Relaxed structures: R-3m PtCoO2(0001) on Pm-3m LaSn3(110)

10 cells of PtCoO2(0001) on 2 of LaSn3(110), with [10-10] along [001]; the film is strained by −1.9% and −3.9% in the plane and +1.4% along its normal. The learned potential PET-MAD placed the film on the substrate, for up to three pairs of terminations. DFT then relaxed up to 6 Å on each side of the interface, with the rest of the substrate held and the rest of the film rigid, and the same atoms of each slab alone.

The interface (20 Co, 8 La, 40 O, 20 Pt and 24 Sn atoms), relaxed in r2SCAN+rVV10:
112
Lattice="4.7812 0 0 0 13.5232 0 0 0 38.4" pbc="T T F"
Sn 2.366 1.555 6.954
Sn 2.366 8.316 6.954
Sn 4.752 6.716 7.981
Sn 4.752 13.478 7.981
La 4.775 3.381 8.497
La 4.775 10.143 8.497
Sn 2.396 1.441 9.925
Sn 2.396 8.202 9.925
Sn 2.387 5.01 10.178
Sn 2.387 11.772 10.178
Sn 4.773 3.389 11.733
Sn 4.773 10.15 11.733
La 4.78 0.038 11.778
La 4.78 6.799 11.778
Sn 2.391 1.69 13.385
Sn 2.391 5.071 13.385
Sn 2.391 8.452 13.385
Sn 2.391 11.833 13.385
La 4.781 3.443 15.084
La 4.778 10.204 15.082
Sn 0.03 0.064 15.171
Sn 4.75 6.825 15.172
Sn 2.424 5.217 16.597
Sn 2.353 11.976 16.598
Sn 2.354 1.569 16.657
Sn 2.425 8.332 16.658
La 0.226 6.716 18.746
La 4.549 13.474 18.744
Sn 0.408 2.95 19.186
Sn 4.367 9.71 19.196
Sn 2.785 4.573 19.376
Sn 1.992 11.336 19.383
Pt 3.531 0.368 21.225
Pt 1.246 7.129 21.227
Pt 1.145 1.692 21.354
Pt 3.546 3.044 21.412
Pt 1.149 4.416 21.426
Pt 3.597 5.798 21.441
Pt 3.63 8.449 21.358
Pt 1.228 9.809 21.416
Pt 3.626 11.179 21.432
Pt 1.179 12.565 21.443
O 3.587 0.348 23.604
O 1.2 1.683 23.567
O 3.57 3.036 23.564
O 1.182 4.415 23.56
O 3.594 5.778 23.585
O 1.197 7.108 23.604
O 3.579 8.446 23.568
O 1.198 9.8 23.566
O 3.59 11.175 23.562
O 1.188 12.535 23.586
Co 0.384 3.047 24.548
Co 0.381 0.35 24.574
Co 2.775 1.692 24.566
Co 2.777 4.403 24.553
Co 0.389 5.764 24.571
Co 2.774 7.112 24.574
Co 0.386 8.451 24.563
Co 2.777 9.81 24.552
Co 0.391 11.165 24.556
Co 2.782 12.526 24.567
O 1.974 0.344 25.579
O 4.362 1.708 25.574
O 1.961 3.058 25.564
O 4.353 4.396 25.565
O 1.974 5.749 25.575
O 4.366 7.11 25.58
O 1.97 8.469 25.573
O 4.357 9.817 25.566
O 1.967 11.16 25.567
O 4.363 12.51 25.574
Pt 1.972 0.346 27.575
Pt 4.363 1.699 27.575
Pt 1.972 3.051 27.575
Pt 4.363 4.403 27.575
Pt 1.972 5.756 27.575
Pt 4.363 7.108 27.575
Pt 1.972 8.46 27.575
Pt 4.363 9.813 27.575
Pt 1.972 11.165 27.575
Pt 4.363 12.517 27.575
O 1.976 0.351 29.545
O 4.367 1.703 29.545
O 1.976 3.055 29.545
O 4.367 4.408 29.545
O 1.976 5.76 29.545
O 4.367 7.112 29.545
O 1.976 8.465 29.545
O 4.367 9.817 29.545
O 1.976 11.169 29.545
O 4.367 12.521 29.545
Co 3.558 0.351 30.586
Co 1.168 1.704 30.586
Co 3.558 3.056 30.586
Co 1.168 4.408 30.586
Co 3.558 5.761 30.586
Co 1.168 7.113 30.586
Co 3.558 8.465 30.586
Co 1.168 9.818 30.586
Co 3.558 11.17 30.586
Co 1.168 12.522 30.586
O 0.363 0.352 31.495
O 2.754 1.704 31.495
O 0.363 3.057 31.495
O 2.754 4.409 31.495
O 0.363 5.761 31.495
O 2.754 7.114 31.495
O 0.363 8.466 31.495
O 2.754 9.818 31.495
O 0.363 11.171 31.495
O 2.754 12.523 31.495

The strained slab of R-3m PtCoO2(0001) alone (20 Co, 40 O and 20 Pt atoms), relaxed in r2SCAN+rVV10:
80
Lattice="4.7812 0 0 0 13.5232 0 0 0 24" pbc="T T F"
Pt 3.576 0.334 7.034
Pt 1.186 1.686 7.034
Pt 3.576 3.038 7.034
Pt 1.186 4.391 7.034
Pt 3.576 5.743 7.034
Pt 1.186 7.095 7.034
Pt 3.576 8.448 7.034
Pt 1.186 9.8 7.034
Pt 3.576 11.152 7.034
Pt 1.186 12.505 7.034
O 3.581 0.328 9.107
O 1.191 1.68 9.107
O 3.581 3.033 9.107
O 1.191 4.385 9.107
O 3.581 5.737 9.107
O 1.191 7.09 9.107
O 3.581 8.442 9.107
O 1.191 9.794 9.107
O 3.581 11.147 9.107
O 1.191 12.499 9.107
Co 0.383 0.328 10.104
Co 2.774 1.68 10.104
Co 0.383 3.033 10.104
Co 2.774 4.385 10.104
Co 0.383 5.737 10.104
Co 2.774 7.09 10.104
Co 0.383 8.442 10.104
Co 2.774 9.794 10.104
Co 0.383 11.146 10.104
Co 2.774 12.499 10.104
O 1.967 0.328 11.114
O 4.357 1.68 11.114
O 1.967 3.033 11.114
O 4.357 4.385 11.114
O 1.967 5.737 11.114
O 4.357 7.09 11.114
O 1.967 8.442 11.114
O 4.357 9.794 11.114
O 1.967 11.146 11.114
O 4.357 12.499 11.114
Pt 1.969 0.33 13.123
Pt 4.359 1.682 13.123
Pt 1.969 3.034 13.123
Pt 4.359 4.387 13.123
Pt 1.969 5.739 13.123
Pt 4.359 7.091 13.123
Pt 1.969 8.444 13.123
Pt 4.359 9.796 13.123
Pt 1.969 11.148 13.123
Pt 4.359 12.501 13.123
O 1.973 0.334 15.093
O 4.363 1.686 15.093
O 1.973 3.038 15.093
O 4.363 4.391 15.093
O 1.973 5.743 15.093
O 4.363 7.096 15.093
O 1.973 8.448 15.093
O 4.363 9.8 15.093
O 1.973 11.152 15.093
O 4.363 12.505 15.093
Co 3.555 0.335 16.134
Co 1.164 1.687 16.134
Co 3.555 3.039 16.134
Co 1.164 4.391 16.134
Co 3.555 5.744 16.134
Co 1.164 7.096 16.134
Co 3.555 8.448 16.134
Co 1.164 9.801 16.134
Co 3.555 11.153 16.134
Co 1.164 12.505 16.134
O 0.36 0.335 17.044
O 2.75 1.688 17.044
O 0.36 3.04 17.044
O 2.75 4.392 17.044
O 0.36 5.745 17.044
O 2.75 7.097 17.044
O 0.36 8.449 17.044
O 2.75 9.802 17.044
O 0.36 11.154 17.044
O 2.75 12.506 17.044

The interface (20 Co, 8 La, 40 O, 20 Pt and 24 Sn atoms), relaxed in r2SCAN+rVV10:
112
Lattice="4.7812 0 0 0 13.5232 0 0 0 38.4" pbc="T T F"
Sn 4.777 3.388 7.277
Sn 4.777 10.15 7.277
La 0 0.005 7.649
La 0 6.767 7.649
Sn 2.391 1.873 8.871
Sn 2.392 4.894 8.868
Sn 2.391 8.635 8.871
Sn 2.392 11.656 8.868
Sn 4.781 -0.001 10.807
La 4.779 3.381 10.816
Sn 4.781 6.761 10.807
La 4.779 10.143 10.816
Sn 2.391 1.69 12.385
Sn 2.391 5.071 12.385
Sn 2.391 8.452 12.385
Sn 2.391 11.833 12.385
La 0 0 14.075
Sn 0 3.381 14.075
La 0 6.762 14.075
Sn 0 10.142 14.075
Sn 2.356 1.747 15.712
Sn 2.358 5.003 15.714
Sn 2.431 8.486 15.693
Sn 2.43 11.786 15.697
La 0.124 10.125 17.498
Sn 4.774 13.497 17.546
La 4.66 3.362 17.642
Sn 4.774 6.753 17.55
Sn 2.274 1.544 18.93
Sn 2.284 5.175 18.933
Sn 2.529 8.396 18.933
Sn 2.522 11.846 18.936
Pt 1.217 3.339 20.816
Pt 3.572 10.101 20.874
Pt 3.639 2.004 21.038
Pt 3.637 4.672 21.037
Pt 1.148 8.761 21.049
Pt 1.15 11.439 21.049
Pt 1.202 0.617 21.07
Pt 1.196 6.059 21.074
Pt 3.578 7.375 21.056
Pt 3.585 12.824 21.063
O 1.192 0.624 23.212
O 3.606 1.988 23.199
O 1.202 3.337 23.177
O 3.606 4.685 23.199
O 1.191 6.049 23.214
O 3.598 7.384 23.209
O 1.177 8.747 23.202
O 3.585 10.098 23.175
O 1.178 11.449 23.202
O 3.599 12.812 23.211
Co 2.788 0.636 24.189
Co 0.399 1.991 24.183
Co 2.782 3.337 24.176
Co 0.399 4.682 24.184
Co 2.788 6.037 24.188
Co 0.389 7.395 24.197
Co 2.778 8.75 24.176
Co 0.376 10.098 24.184
Co 2.778 11.446 24.176
Co 0.39 12.802 24.198
O 4.368 0.638 25.198
O 1.979 1.988 25.194
O 4.367 3.336 25.193
O 1.979 4.686 25.194
O 4.367 6.035 25.198
O 1.979 7.394 25.195
O 4.354 8.748 25.195
O 1.968 10.098 25.189
O 4.354 11.449 25.196
O 1.98 12.802 25.195
Pt 4.367 0.634 27.199
Pt 1.977 1.986 27.199
Pt 4.367 3.339 27.199
Pt 1.977 4.691 27.199
Pt 4.367 6.043 27.199
Pt 1.977 7.396 27.199
Pt 4.367 8.748 27.199
Pt 1.977 10.1 27.199
Pt 4.367 11.453 27.199
Pt 1.977 12.805 27.199
O 4.371 0.638 29.168
O 1.981 1.991 29.168
O 4.371 3.343 29.168
O 1.981 4.695 29.168
O 4.371 6.048 29.168
O 1.981 7.4 29.168
O 4.371 8.752 29.168
O 1.981 10.105 29.168
O 4.371 11.457 29.168
O 1.981 12.809 29.168
Co 1.172 0.639 30.21
Co 3.563 1.991 30.21
Co 1.172 3.344 30.21
Co 3.563 4.696 30.21
Co 1.172 6.048 30.21
Co 3.563 7.401 30.21
Co 1.172 8.753 30.21
Co 3.563 10.105 30.21
Co 1.172 11.457 30.21
Co 3.563 12.81 30.21
O 2.758 0.64 31.119
O 0.368 1.992 31.119
O 2.758 3.344 31.119
O 0.368 4.697 31.119
O 2.758 6.049 31.119
O 0.368 7.401 31.119
O 2.758 8.754 31.119
O 0.368 10.106 31.119
O 2.758 11.458 31.119
O 0.368 12.811 31.119

The interface (20 Co, 8 La, 40 O, 20 Pt and 24 Sn atoms), relaxed in r2SCAN+rVV10:
112
Lattice="4.7812 0 0 0 13.5232 0 0 0 38.4" pbc="T T F"
Sn 2.382 1.438 7.191
Sn 2.389 5.315 7.214
Sn 2.382 8.199 7.191
Sn 2.389 12.077 7.214
Sn 4.778 6.759 8.6
Sn 4.778 13.52 8.6
La 4.779 3.378 8.736
La 4.779 10.14 8.736
Sn 2.395 1.723 10.41
Sn 2.391 5.033 10.416
Sn 2.395 8.485 10.41
Sn 2.391 11.795 10.416
La 0 0 12.044
Sn 0 3.381 12.044
La 0 6.762 12.044
Sn 0 10.142 12.044
Sn 2.391 1.69 13.735
Sn 2.391 5.071 13.735
Sn 2.391 8.452 13.735
Sn 2.391 11.833 13.735
Sn 0.03 0.008 15.4
La 4.767 3.38 15.441
Sn 0.032 6.751 15.4
La 0.001 10.142 15.426
Sn 2.352 1.6 17.028
Sn 2.352 5.158 17.028
Sn 2.421 8.32 16.956
Sn 2.422 11.962 16.955
La 4.772 6.76 18.817
La 4.774 13.516 18.817
Sn 0.514 10.137 18.949
Sn 4.575 3.376 18.952
Pt 1.417 0.698 21.099
Pt 3.77 2.003 21.061
Pt 1.342 3.372 21.082
Pt 3.771 4.743 21.063
Pt 1.417 6.047 21.098
Pt 1.301 8.767 21.052
Pt 3.729 10.134 21.075
Pt 1.301 11.502 21.053
Pt 3.652 7.474 21.161
Pt 3.653 12.795 21.159
O 1.355 0.665 23.346
O 3.744 2.006 23.305
O 1.368 3.372 23.308
O 3.744 4.737 23.305
O 1.355 6.079 23.346
O 1.359 8.766 23.306
O 3.73 10.133 23.31
O 1.359 11.501 23.306
O 3.756 7.423 23.363
O 3.756 12.843 23.363
Co 2.947 0.671 24.317
Co 0.548 2.022 24.298
Co 2.941 3.372 24.295
Co 0.548 4.721 24.298
Co 2.947 6.071 24.317
Co 0.554 7.426 24.316
Co 2.935 8.786 24.308
Co 0.546 10.133 24.285
Co 2.935 11.48 24.308
Co 0.554 12.841 24.316
O 4.529 0.673 25.323
O 2.131 2.026 25.315
O 4.521 3.372 25.313
O 2.131 4.716 25.315
O 4.529 6.07 25.323
O 2.138 7.429 25.324
O 4.525 8.788 25.316
O 2.12 10.133 25.313
O 4.525 11.478 25.316
O 2.138 12.837 25.324
Pt 4.527 0.669 27.321
Pt 2.137 2.022 27.321
Pt 4.527 3.374 27.321
Pt 2.137 4.726 27.321
Pt 4.527 6.079 27.321
Pt 2.137 7.431 27.321
Pt 4.527 8.783 27.321
Pt 2.137 10.136 27.321
Pt 4.527 11.488 27.321
Pt 2.137 12.84 27.321
O 4.531 0.673 29.29
O 2.141 2.026 29.29
O 4.531 3.378 29.29
O 2.141 4.73 29.29
O 4.531 6.083 29.29
O 2.141 7.435 29.29
O 4.531 8.787 29.29
O 2.141 10.14 29.29
O 4.531 11.492 29.29
O 2.141 12.844 29.29
Co 1.332 0.674 30.332
Co 3.723 2.026 30.332
Co 1.332 3.379 30.332
Co 3.723 4.731 30.332
Co 1.332 6.083 30.332
Co 3.723 7.436 30.332
Co 1.332 8.788 30.332
Co 3.723 10.14 30.332
Co 1.332 11.493 30.332
Co 3.723 12.845 30.332
O 2.918 0.675 31.241
O 0.528 2.027 31.241
O 2.918 3.38 31.241
O 0.528 4.732 31.241
O 2.918 6.084 31.241
O 0.528 7.436 31.241
O 2.918 8.789 31.241
O 0.528 10.141 31.241
O 2.918 11.493 31.241
O 0.528 12.846 31.241
